Relaxed structures from a DFT study of C on O's site in a stack of amorphous SiO2 between Mo(110) electrodes with 1.8 more O per nm²

They can include metastable forms and reference structures, such as a clean host or a free molecule. Learned potentials proposed many of the starting structures, and made any amorphous part.

A periodic cell (CMo80O87Si42), relaxed in r2SCAN:
210
Lattice="10.3305 0 0 -0.961 10.8722 0 0.6395 -0.0669 28.3016" pbc="T T T"
Mo 0.259 2.475 0.005
Mo 8.018 3.121 0.046
Mo 2.793 4.318 0.042
Mo 5.128 6.466 0.028
Mo 2.472 7.215 0.048
Mo 7.398 8.575 0.046
Mo -0.441 10.707 0.049
Mo 8.179 0.496 0.124
Mo 2.967 1.738 0.103
Mo 5.338 3.799 0.052
Mo 7.766 5.9 0.108
Mo -0.089 7.806 0.069
Mo 2.122 9.879 0.148
Mo 4.405 0.016 2.174
Mo 9.39 1.407 2.22
Mo 6.749 2.12 2.235
Mo 4.161 2.754 2.236
Mo 1.47 3.452 2.217
Mo 9.164 4.127 2.231
Mo 6.532 4.811 2.216
Mo 3.893 5.491 2.186
Mo 1.234 6.156 2.242
Mo 8.926 6.833 2.202
Mo 6.253 7.545 2.179
Mo 3.647 8.197 2.229
Mo 1 8.892 2.232
Mo 8.703 9.552 2.183
Mo 6.035 10.277 2.187
Mo 1.697 0.748 2.27
Mo 5.581 1.07 4.449
Mo 2.92 1.738 4.448
Mo 7.984 3.107 4.441
Mo 2.685 4.462 4.446
Mo 7.723 5.838 4.438
Mo 5.074 6.509 4.435
Mo 2.45 7.185 4.447
Mo 7.475 8.561 4.434
Mo 4.853 9.219 4.436
Mo 8.208 0.408 4.451
Mo 0.269 2.445 4.484
Mo 5.327 3.792 4.466
Mo 0.037 5.159 4.476
Mo -0.196 7.874 4.453
Mo 2.209 9.91 4.467
Mo -0.453 10.605 4.467
Mo 4.381 0.031 6.614
Mo 6.523 4.809 6.637
Mo 6.304 7.551 6.639
Mo 1.694 0.75 6.717
Mo 6.754 2.099 6.742
Mo 4.105 2.751 6.691
Mo 1.469 3.447 6.685
Mo 9.152 4.15 6.697
Mo 3.861 5.514 6.678
Mo 1.24 6.158 6.726
Mo 8.903 6.878 6.674
Mo 3.656 8.184 6.69
Mo 1.025 8.886 6.657
Mo 8.697 9.59 6.707
Mo 6.036 10.245 6.701
Mo 9.389 1.422 6.752
Mo 3.009 1.639 8.784
Mo -0.015 5.101 8.801
Mo 7.703 5.897 8.806
Mo 5.155 6.504 8.783
Mo 4.864 9.317 8.769
Mo 2.243 9.937 8.788
Mo 8.282 0.409 8.895
Mo 0.217 2.551 8.938
Mo 7.876 3.207 8.943
Mo 5.204 3.924 8.858
Mo -0.235 7.91 8.854
Mo -0.402 10.426 8.893
Mo 5.6 1.158 8.956
Mo 2.588 4.375 8.963
Mo 2.529 7.279 8.955
Mo 7.376 8.621 8.999
O 1.878 2.711 10.035
C 6.314 2.633 10.258
O 9.36 6.284 10.303
O 9.826 0.631 10.421
O 4.213 6.845 10.605
Si 1.244 8.646 10.827
Si 4.328 5.213 10.912
O 7.112 8.354 10.906
O 2.723 4.928 11.315
O 1.808 9.818 11.827
Si 6.49 3.525 11.864
Si 9.817 6.466 11.887
O 0.652 7.589 11.948
O 8.115 4.027 12.032
Si 9.84 0.435 12.058
O 5.339 4.688 12.105
O 0.246 5.091 12.365
Si 7.658 8.454 12.413
O 8.569 9.796 12.508
O 0.963 0.793 12.588
Si 1.799 4.653 12.618
O 8.847 1.493 12.731
O 8.555 7.101 12.711
O 1.993 3.114 13.045
O 4.088 9.857 13.004
O 6.687 2.708 13.314
Si 8.323 2.919 13.27
Si 2.497 10.078 13.256
O 6.457 8.642 13.49
Si 1.802 1.633 13.657
O 3.143 0.725 13.802
O 2.39 5.547 13.813
Si 5.152 9.35 14.121
O 2.007 9.012 14.398
O 9.221 3.375 14.55
O 5.476 10.694 14.967
O 1.018 1.861 15.072
O 4.399 8.274 15.074
Si 2.367 5.295 15.408
O 5.323 2.331 15.493
Si 2.859 8.291 15.589
Si 0.092 3.084 15.651
O 1.045 4.41 15.817
O 3.734 4.514 15.795
Si 6.232 1.057 15.959
O 2.337 6.806 16.002
O 7.722 1.55 16.321
Si 4.888 3.587 16.423
O 6.256 4.402 16.835
O 2.757 9.222 16.909
O 9.813 2.655 17.115
O 5.229 6.749 17.334
O 5.556 0.6 17.364
Si 8.689 1.556 17.606
O 0.33 9.804 17.683
O 9.339 0.099 17.839
O 4.274 2.952 17.784
Si 6.39 5.665 17.841
Si 1.886 9.952 18.039
O 7.943 6.125 18.055
O 3.153 0.652 18.266
Si 4.542 1.455 18.312
Si 9.372 9.998 18.634
Si 4.46 6.624 18.795
O 8.721 8.529 18.823
O 2.897 6.173 18.893
O 7.836 1.806 18.993
O 0.183 6.554 19.086
Si 8.916 6.947 19.104
O 5.574 5.49 19.287
O 2.185 9.259 19.447
O 4.694 8.039 19.5
O 5.264 1.548 19.756
Si 1.587 6.239 19.889
Si 6.799 1.121 20.067
O 5.862 10.364 20.082
O 9.799 10.664 20.063
O 8.351 6.657 20.586
O 1.404 4.839 20.685
Si 5.19 9.015 20.672
O 1.959 7.319 21.045
Si 2.305 8.902 21.004
O 6.349 8.268 21.508
O 3.811 9.273 21.524
O 7.146 1.628 21.555
Si -0.211 10.489 21.65
Si 7.361 7.029 21.79
O 1.168 9.665 21.849
Si 1.271 4.312 22.203
O 6.506 5.743 22.202
O 8.801 9.752 22.244
O 10.274 3.374 22.335
O 0.988 0.984 22.479
O 2.525 3.334 22.621
Si 7.421 1.533 23.128
O 8.223 7.419 23.105
Si 10.359 2.03 23.258
O 4.896 4.164 23.259
O 1.239 5.545 23.263
O 8.974 1.209 23.411
Si 5.772 5.465 23.598
Si 8.376 8.949 23.579
O 7.244 2.985 23.78
Si 3.565 3.499 23.848
O 6.468 0.473 23.895
O 4.841 6.684 24.07
O 7.038 9.353 24.398
O 9.658 9.091 24.565
O 0.486 2.529 24.739
O 4.34 9.099 24.715
O 3.988 2.22 24.75
O 6.824 5.23 24.833
Si 1.764 5.627 24.816
O 2.949 4.535 24.923
Si 5.646 10.064 24.884
O 2.442 7.116 25.043
Si 4.028 7.563 25.147
Si 7.247 3.718 25.2
O 0.473 5.064 25.693
O 8.662 3.55 25.983
O 6.076 3.07 26.143
Si 10.381 3.444 26.056
Si 9.769 9.022 26.143
Si 4.508 2.37 26.319
O 5.705 10.451 26.465
O 4.597 7.412 26.7
O 9.283 7.599 26.814
O 0.914 9.303 26.78
O 8.823 10.114 26.939
O 2.466 5.582 27.222
Mo 5.494 9.118 28.147
Mo 6.17 0.881 28.227
Mo 0.776 5.101 28.281

A periodic cell (CMo80O87Si42), relaxed in r2SCAN:
210
Lattice="10.3305 0 0 -0.961 10.8722 0 0.6395 -0.0669 28.3016" pbc="T T T"
Mo 7.983 3.098 0.043
Mo 2.757 4.297 0.036
Mo 5.094 6.449 0.026
Mo 2.448 7.195 0.048
Mo 7.377 8.55 0.04
Mo 8.142 0.475 0.127
Mo 2.934 1.72 0.091
Mo 5.298 3.78 0.05
Mo 7.717 5.871 0.121
Mo -0.133 7.765 0.072
Mo 2.088 9.849 0.141
Mo -0.469 10.712 0.05
Mo 9.35 1.384 2.217
Mo 6.708 2.096 2.229
Mo 4.119 2.73 2.234
Mo 1.433 3.422 2.216
Mo 9.125 4.102 2.233
Mo 6.493 4.79 2.216
Mo 3.852 5.468 2.182
Mo 1.196 6.131 2.247
Mo 8.891 6.81 2.208
Mo 6.213 7.522 2.177
Mo 3.61 8.168 2.231
Mo 0.967 8.869 2.224
Mo 8.661 9.516 2.18
Mo 5.995 10.251 2.178
Mo 3.404 10.865 2.168
Mo 1.655 0.723 2.264
Mo 8.17 0.37 4.436
Mo 5.534 1.041 4.439
Mo 7.939 3.085 4.442
Mo 2.642 4.438 4.447
Mo 7.679 5.807 4.441
Mo 5.033 6.481 4.441
Mo 2.406 7.155 4.447
Mo 7.438 8.534 4.42
Mo 4.809 9.191 4.435
Mo 2.885 1.711 4.452
Mo 0.23 2.423 4.48
Mo 5.278 3.772 4.458
Mo 0.003 5.128 4.471
Mo -0.247 7.838 4.459
Mo 2.159 9.877 4.458
Mo -0.485 10.576 4.457
Mo 4.331 0.014 6.633
Mo 6.263 7.503 6.636
Mo 1.65 0.714 6.711
Mo 9.362 1.377 6.713
Mo 6.685 2.049 6.673
Mo 4.036 2.746 6.684
Mo 1.426 3.416 6.69
Mo 9.096 4.133 6.717
Mo 6.46 4.759 6.66
Mo 3.793 5.466 6.69
Mo 1.184 6.128 6.725
Mo 8.862 6.85 6.668
Mo 3.596 8.169 6.682
Mo 0.979 8.867 6.655
Mo 8.653 9.548 6.716
Mo 6.012 10.202 6.677
Mo 5.052 6.539 8.715
Mo 5.571 1.044 8.771
Mo 2.971 1.637 8.804
Mo -0.049 5.079 8.816
Mo 4.796 9.263 8.78
Mo 2.135 9.896 8.807
Mo 8.192 0.483 8.856
Mo 0.222 2.509 8.927
Mo 7.882 3.073 8.866
Mo 5.241 3.898 8.946
Mo 7.626 5.865 8.915
Mo 2.43 7.264 8.949
Mo -0.317 7.843 8.887
Mo -0.441 10.397 8.902
Mo 2.566 4.38 8.997
Mo 7.333 8.547 8.959
O 1.864 2.731 10.064
C 6.911 4.242 10.218
O 9.827 0.766 10.349
O 9.285 6.254 10.325
O 4.059 7.012 10.512
Si 4.31 5.425 10.949
Si 1.118 8.546 10.898
O 7.033 8.617 10.869
O 2.772 4.967 11.365
O 0.626 7.383 11.938
O 1.645 9.723 11.917
Si 9.766 0.799 11.996
Si 6.735 4.523 11.982
Si 9.631 6.354 11.976
O 5.351 5.35 12.246
O 9.085 2.215 12.433
O 0.284 4.998 12.369
Si 7.595 8.758 12.37
O 8.323 5.04 12.516
O 8.169 10.291 12.527
O 0.902 0.872 12.609
O 8.601 7.509 12.643
Si 1.84 4.67 12.657
O 3.986 9.858 13.004
O 2.105 3.139 13.108
O 6.914 3.337 13.128
Si 8.548 3.488 13.277
Si 2.4 10.036 13.303
O 6.386 8.702 13.448
Si 1.783 1.668 13.685
O 3.065 0.687 13.844
O 2.361 5.603 13.854
Si 5.115 9.432 14.091
O 1.98 8.993 14.49
O 9.306 3.612 14.695
O 5.517 10.822 14.822
O 0.986 1.916 15.092
O 4.428 8.401 15.134
O 5.526 2.453 15.382
Si 2.465 5.333 15.439
O 3.88 4.588 15.697
Si 2.898 8.326 15.661
Si 0.17 3.169 15.754
Si 6.332 1.126 15.887
O 1.201 4.422 15.954
O 2.445 6.823 16.07
O 7.829 1.534 16.319
Si 5.023 3.664 16.34
O 6.362 4.484 16.818
O 2.794 9.222 16.998
O 5.576 0.65 17.24
O 9.859 2.712 17.193
O 5.271 6.804 17.348
Si 8.743 1.586 17.642
O 4.358 2.999 17.663
Si 6.444 5.731 17.846
O 0.368 9.787 17.757
O 9.412 0.145 17.9
O 3.162 0.734 18.146
O 7.99 6.2 18.069
Si 1.921 10.014 18.079
Si 4.572 1.5 18.201
Si 9.419 10.03 18.705
Si 4.495 6.654 18.804
O 2.935 6.191 18.898
O 8.735 8.58 18.916
O 7.843 1.829 18.998
O 0.221 6.614 19.087
Si 8.954 6.993 19.142
O 5.62 5.523 19.283
O 4.701 8.061 19.532
O 2.275 9.461 19.534
O 5.262 1.558 19.661
Si 1.623 6.283 19.886
Si 6.782 1.148 20.052
O 5.87 10.392 20.091
O -0.461 10.705 20.118
O 8.397 6.644 20.615
O 1.42 4.888 20.684
Si 5.223 9.035 20.696
O 1.996 7.385 21.015
Si 2.358 8.965 21.053
O 7.057 1.675 21.549
O 6.404 8.286 21.497
O 3.87 9.282 21.591
Si -0.166 10.505 21.706
Si 7.392 7.033 21.804
O 1.212 9.684 21.927
Si 1.27 4.338 22.192
O 6.513 5.762 22.211
O 10.279 3.39 22.303
O 8.834 9.753 22.255
O 1.009 1 22.535
O 2.521 3.358 22.609
Si 7.389 1.559 23.112
O 8.238 7.426 23.129
Si 10.338 2.055 23.242
O 8.951 1.23 23.33
O 4.887 4.179 23.252
O 1.225 5.566 23.257
Si 5.758 5.482 23.596
Si 8.385 8.961 23.589
O 7.238 3.004 23.787
Si 3.554 3.516 23.842
O 6.462 0.489 23.899
O 4.818 6.699 24.055
O 7.039 9.372 24.391
O 9.664 9.115 24.577
O 3.969 2.233 24.74
O 0.427 2.555 24.731
O 4.336 9.108 24.72
O 6.791 5.244 24.845
Si 1.743 5.639 24.814
O 2.932 4.549 24.915
Si 5.644 10.075 24.884
O 2.423 7.128 25.044
Si 4.01 7.572 25.143
Si 7.218 3.732 25.208
O 0.446 5.078 25.68
O 8.627 3.574 26.002
O 6.051 3.066 26.139
Si 10.348 3.463 26.058
Si 9.766 9.024 26.154
Si 4.481 2.366 26.315
O 5.704 10.45 26.468
O 4.573 7.4 26.694
O 9.279 7.596 26.801
O 0.906 9.308 26.803
O 8.797 10.097 26.948
O 2.43 5.564 27.223
Mo 5.454 9.097 28.142
Mo 6.122 0.859 28.229
Mo 0.862 2.393 28.298
Mo 0.739 5.087 28.29

A periodic cell (CMo80O87Si42), relaxed in r2SCAN:
210
Lattice="10.3305 0 0 -0.961 10.8722 0 0.6395 -0.0669 28.3016" pbc="T T T"
Mo 0.224 2.461 0.031
Mo 0.113 5.153 0.011
Mo 2.939 1.726 0.117
Mo 7.987 3.101 0.078
Mo 5.318 3.773 0.086
Mo 2.766 4.293 0.075
Mo 5.095 6.441 0.072
Mo 2.444 7.188 0.079
Mo -0.12 7.778 0.126
Mo 7.358 8.556 0.09
Mo -0.474 10.7 0.082
Mo 8.14 0.471 0.164
Mo 7.736 5.875 0.153
Mo 2.087 9.861 0.192
Mo 4.372 -0.006 2.204
Mo 3.865 5.466 2.223
Mo 6.219 7.519 2.217
Mo 8.667 9.523 2.229
Mo 5.997 10.255 2.227
Mo 1.659 0.73 2.308
Mo 9.352 1.385 2.259
Mo 6.716 2.097 2.279
Mo 4.127 2.728 2.271
Mo 1.438 3.426 2.253
Mo 9.13 4.098 2.275
Mo 6.5 4.781 2.263
Mo 1.202 6.124 2.282
Mo 8.889 6.799 2.252
Mo 3.611 8.17 2.265
Mo 0.965 8.868 2.267
Mo 8.17 0.378 4.49
Mo 5.539 1.043 4.492
Mo 2.877 1.71 4.487
Mo 0.218 2.423 4.546
Mo 7.948 3.068 4.501
Mo 5.289 3.763 4.512
Mo 2.642 4.426 4.49
Mo 0 5.117 4.521
Mo 7.69 5.795 4.497
Mo 5.038 6.472 4.481
Mo 2.413 7.148 4.478
Mo -0.24 7.838 4.494
Mo 7.433 8.529 4.472
Mo 4.819 9.186 4.477
Mo 2.164 9.881 4.499
Mo -0.5 10.58 4.505
Mo 4.334 -0.004 6.641
Mo 4.058 2.721 6.732
Mo 1.423 3.402 6.741
Mo 6.503 4.745 6.712
Mo 3.812 5.482 6.721
Mo 8.868 6.841 6.716
Mo 6.283 7.499 6.704
Mo 3.602 8.15 6.712
Mo 0.974 8.855 6.671
Mo 8.647 9.561 6.738
Mo 5.981 10.208 6.734
Mo 1.637 0.731 6.766
Mo 9.33 1.394 6.84
Mo 6.714 2.047 6.776
Mo 9.103 4.107 6.814
Mo 1.193 6.116 6.761
Mo 2.931 1.613 8.825
Mo -0.032 5.1 8.848
Mo 5.089 6.481 8.776
Mo 4.806 9.276 8.807
Mo 2.197 9.906 8.793
Mo 8.212 0.328 8.935
Mo 5.157 3.863 8.884
Mo -0.299 7.835 8.871
Mo -0.442 10.371 8.921
Mo 5.587 1.139 8.996
Mo 2.514 4.311 9.003
Mo 2.46 7.267 8.979
Mo 7.322 8.575 8.996
Mo 7.631 5.719 9.085
Mo 0.157 2.469 9.171
Mo 7.878 3.234 9.185
O 1.92 2.657 10.156
C 6.167 2.53 10.34
O 9.769 0.479 10.443
O 9.353 6.296 10.364
O 4.046 6.916 10.556
Si 1.149 8.679 10.808
Si 4.165 5.292 10.882
O 7.102 8.163 10.893
O 9.402 3.106 11.076
O 2.565 4.978 11.248
Si 6.486 4.01 11.359
O 1.697 9.867 11.794
Si 9.809 6.506 11.947
O 0.617 7.64 11.979
Si 9.703 0.337 12.093
O 5.208 4.84 12.058
Si 7.61 8.354 12.406
O 0.192 5.141 12.46
O 8.55 9.672 12.505
Si 8.836 2.918 12.63
Si 1.744 4.654 12.609
O 0.773 0.837 12.678
O 8.539 1.291 12.687
O 7.473 3.802 12.662
O 8.516 7.032 12.775
O 4.029 9.774 12.885
O 1.98 3.115 12.998
Si 2.462 10.07 13.191
O 6.388 8.576 13.431
Si 1.8 1.629 13.619
O 3.154 0.74 13.664
O 2.435 5.579 13.719
Si 5.113 9.357 14.02
O 9.582 3.218 14.108
O 1.99 9.06 14.391
O 5.473 10.767 14.725
O 1.211 1.838 15.121
O 4.392 8.349 15.06
O 5.557 2.468 15.26
Si 2.43 5.317 15.314
Si 0.187 3.071 15.466
O 3.837 4.578 15.637
Si 2.855 8.321 15.568
O 1.115 4.417 15.696
Si 6.309 1.098 15.765
O 2.364 6.815 15.934
O 7.806 1.44 16.216
Si 5.017 3.663 16.236
O 6.335 4.506 16.734
O 9.787 2.731 16.909
O 2.759 9.189 16.925
O 5.53 0.63 17.108
O 5.242 6.82 17.314
Si 8.747 1.592 17.502
O 4.362 2.979 17.553
O 9.48 0.195 17.83
Si 6.412 5.732 17.788
O 0.371 9.744 17.758
O 7.955 6.209 18.039
Si 1.926 9.999 18.026
O 3.156 0.721 18.081
Si 4.57 1.485 18.102
Si 9.41 10.04 18.672
Si 4.476 6.653 18.772
O 7.86 1.836 18.885
O 2.905 6.224 18.867
O 8.692 8.6 18.871
O 0.189 6.633 19.08
Si 8.916 7.011 19.108
O 5.583 5.493 19.219
O 4.726 8.037 19.532
O 2.331 9.474 19.481
O 5.288 1.555 19.55
Si 1.601 6.316 19.87
Si 6.807 1.159 19.961
O 5.889 10.399 20.015
O -0.495 10.7 20.102
O 8.358 6.669 20.584
O 1.422 4.929 20.692
Si 5.239 9.058 20.658
O 1.984 7.428 20.987
Si 2.378 9 21.008
O 7.064 1.671 21.479
O 6.416 8.341 21.497
O 3.887 9.317 21.551
Si -0.159 10.526 21.685
Si 7.374 7.062 21.788
O 1.242 9.74 21.876
Si 1.281 4.372 22.199
O 6.472 5.804 22.195
O 10.286 3.43 22.311
O 8.878 9.757 22.29
O 1.013 1.033 22.499
O 2.526 3.385 22.618
Si 7.385 1.547 23.053
O 8.234 7.426 23.112
Si 10.34 2.076 23.222
O 8.953 1.25 23.275
O 4.893 4.188 23.266
O 1.242 5.593 23.275
Si 5.769 5.49 23.6
Si 8.402 8.949 23.603
O 6.479 0.458 23.846
O 7.209 2.969 23.776
Si 3.559 3.526 23.855
O 4.835 6.689 24.111
O 7.061 9.371 24.412
O 9.666 9.054 24.617
O 0.422 2.546 24.726
O 4.351 9.104 24.73
O 3.972 2.241 24.756
O 6.838 5.231 24.814
Si 1.751 5.644 24.835
O 2.937 4.551 24.936
Si 5.657 10.078 24.879
O 2.435 7.128 25.085
Si 7.223 3.711 25.192
Si 4.022 7.577 25.178
O 0.455 5.069 25.697
O 8.629 3.547 25.996
O 6.045 3.096 26.149
Si 10.347 3.451 26.058
Si 9.748 8.992 26.195
Si 4.489 2.375 26.331
O 5.699 10.463 26.466
O 4.579 7.428 26.74
O 0.889 9.272 26.842
O 9.248 7.576 26.87
O 8.806 10.095 26.981
O 2.442 5.555 27.252
Mo 5.471 9.101 28.161
Mo 6.135 0.857 28.253

A periodic cell (CMo80O87Si42), relaxed in r2SCAN:
210
Lattice="10.3305 0 0 -0.961 10.8722 0 0.6395 -0.0669 28.3016" pbc="T T T"
Mo 0.262 2.454 -0.002
Mo 8.015 3.105 0.048
Mo 5.128 6.441 0.035
Mo 7.373 8.572 0.042
Mo 8.175 0.476 0.128
Mo 2.973 1.727 0.095
Mo 5.336 3.778 0.059
Mo 2.788 4.297 0.052
Mo 7.754 5.873 0.112
Mo 2.467 7.198 0.061
Mo -0.087 7.773 0.083
Mo -0.432 10.686 0.053
Mo 2.124 9.871 0.165
Mo 4.402 0 2.169
Mo 9.39 1.389 2.209
Mo 6.746 2.103 2.239
Mo 1.474 3.43 2.225
Mo 9.163 4.109 2.229
Mo 6.535 4.796 2.22
Mo 3.896 5.471 2.195
Mo 8.93 6.814 2.208
Mo 6.252 7.521 2.197
Mo 3.651 8.171 2.228
Mo 1.004 8.869 2.232
Mo 8.702 9.532 2.189
Mo 6.031 10.259 2.2
Mo 1.695 0.73 2.269
Mo 4.162 2.734 2.25
Mo 1.241 6.128 2.256
Mo 8.205 0.383 4.44
Mo 2.921 1.714 4.45
Mo 7.985 3.092 4.436
Mo 7.726 5.811 4.448
Mo 5.08 6.49 4.445
Mo 7.476 8.531 4.436
Mo 4.843 9.214 4.444
Mo -0.461 10.569 4.433
Mo 5.564 1.063 4.471
Mo 0.266 2.434 4.478
Mo 5.321 3.779 4.481
Mo 2.703 4.43 4.483
Mo 0.051 5.133 4.481
Mo 2.462 7.153 4.458
Mo -0.198 7.844 4.452
Mo 2.204 9.884 4.46
Mo 4.358 0.042 6.649
Mo 6.525 4.795 6.649
Mo 6.298 7.535 6.636
Mo 1.016 8.866 6.642
Mo 1.667 0.719 6.667
Mo 9.368 1.37 6.689
Mo 6.765 2.076 6.691
Mo 1.465 3.398 6.71
Mo 9.158 4.134 6.708
Mo 3.889 5.472 6.737
Mo 1.259 6.117 6.74
Mo 8.921 6.85 6.682
Mo 3.649 8.163 6.68
Mo 8.684 9.562 6.714
Mo 6.033 10.214 6.69
Mo 4.116 2.777 6.807
Mo 5.571 1.069 8.775
Mo 0.064 5.104 8.838
Mo 7.774 5.962 8.822
Mo 5.148 6.56 8.78
Mo 4.831 9.268 8.802
Mo 2.184 9.871 8.752
Mo 8.204 0.472 8.877
Mo 2.637 1.575 8.863
Mo 0.063 2.486 8.922
Mo 7.985 3.107 8.868
Mo -0.188 7.867 8.858
Mo -0.438 10.365 8.943
Mo 2.701 4.334 8.993
Mo 2.484 7.267 8.965
Mo 7.356 8.588 8.976
C 4.245 2.699 9.1
Mo 5.629 4.097 9.21
O 1.623 2.827 10.104
O 9.379 6.309 10.289
O 9.728 0.522 10.43
O 4.109 7.057 10.546
Si 1.165 8.73 10.844
O 7.197 8.507 10.904
Si 4.451 5.494 11.028
O 2.898 4.936 11.326
Si 6.563 4.156 11.743
Si 9.817 6.464 11.89
O 0.663 7.592 11.923
O 1.71 9.865 11.886
Si 9.755 0.546 12.073
O 8.225 4.461 12.112
O 0.347 5.11 12.284
O 5.48 5.327 12.303
Si 7.669 8.546 12.44
O 0.899 0.921 12.537
O 8.802 1.739 12.579
Si 1.892 4.686 12.586
O 8.596 7.206 12.706
O 8.462 9.954 12.666
O 6.642 3.033 13.017
O 4.017 9.866 13.008
O 2.079 3.161 13.065
Si 8.282 3.159 13.168
Si 2.433 10.092 13.301
O 6.4 8.624 13.448
Si 1.76 1.689 13.644
O 3.059 0.733 13.847
O 2.414 5.616 13.786
Si 5.122 9.364 14.09
O 9.138 3.472 14.532
O 1.977 9.025 14.454
O 5.502 10.731 14.877
O 0.92 1.92 15.024
O 4.392 8.316 15.085
O 5.44 2.384 15.404
Si 2.377 5.312 15.373
Si 10.356 3.159 15.611
Si 2.861 8.297 15.618
O 3.743 4.508 15.725
O 1.031 4.452 15.762
Si 6.275 1.07 15.901
O 2.357 6.803 16.012
O 7.769 1.502 16.305
Si 4.937 3.62 16.335
O 6.275 4.473 16.764
O 2.775 9.19 16.963
O 9.775 2.736 17.095
O 5.546 0.605 17.272
O 5.216 6.798 17.331
Si 8.71 1.585 17.602
O 4.33 2.97 17.693
O 0.355 9.745 17.747
Si 6.384 5.708 17.805
O 9.427 0.166 17.865
O 7.932 6.178 18.036
O 3.133 0.702 18.145
Si 1.909 9.979 18.055
Si 4.544 1.469 18.223
Si 9.395 10.015 18.673
Si 4.453 6.633 18.79
O 2.887 6.19 18.882
O 8.69 8.569 18.862
O 7.821 1.809 18.974
O 0.172 6.593 19.068
Si 8.903 6.98 19.1
O 5.568 5.485 19.245
O 4.69 8.023 19.542
O 2.282 9.428 19.507
O 5.241 1.533 19.68
Si 1.575 6.275 19.872
Si 6.771 1.127 20.04
O 5.851 10.369 20.075
O 9.834 10.673 20.1
O 8.349 6.647 20.579
O 1.392 4.885 20.686
Si 5.201 9.019 20.69
O 1.944 7.379 21.001
Si 2.337 8.951 21.032
O 7.077 1.646 21.536
O 6.383 8.29 21.51
O 3.846 9.263 21.582
Si -0.184 10.498 21.686
Si 7.369 7.029 21.787
O 1.201 9.691 21.901
Si 1.266 4.337 22.197
O 6.491 5.757 22.196
O 10.272 3.394 22.32
O 8.83 9.748 22.267
O 0.999 1.001 22.503
O 2.52 3.357 22.608
Si 7.395 1.538 23.102
O 8.231 7.408 23.105
Si 10.342 2.048 23.241
O 8.957 1.223 23.345
O 4.89 4.169 23.254
O 1.232 5.562 23.268
Si 5.765 5.47 23.595
Si 8.382 8.935 23.587
O 7.229 2.98 23.78
Si 3.558 3.505 23.839
O 6.468 0.465 23.886
O 4.832 6.682 24.079
O 7.042 9.349 24.4
O 9.659 9.057 24.581
O 3.98 2.221 24.736
O 0.45 2.538 24.73
O 4.34 9.096 24.723
O 6.82 5.231 24.826
Si 1.758 5.628 24.822
O 2.94 4.532 24.92
Si 5.648 10.061 24.882
O 2.438 7.113 25.06
Si 7.234 3.717 25.197
Si 4.024 7.563 25.158
O 0.468 5.064 25.7
O 8.646 3.556 25.988
O 6.061 3.075 26.141
Si 10.365 3.444 26.057
Si 9.764 8.989 26.158
Si 4.5 2.355 26.308
O 5.702 10.447 26.464
O 4.592 7.412 26.713
O 9.268 7.572 26.836
O 0.909 9.268 26.79
O 8.82 10.086 26.949
O 2.472 5.556 27.23
Mo 5.535 9.085 28.14
Mo 6.173 0.867 28.227
Mo 0.777 5.081 28.285
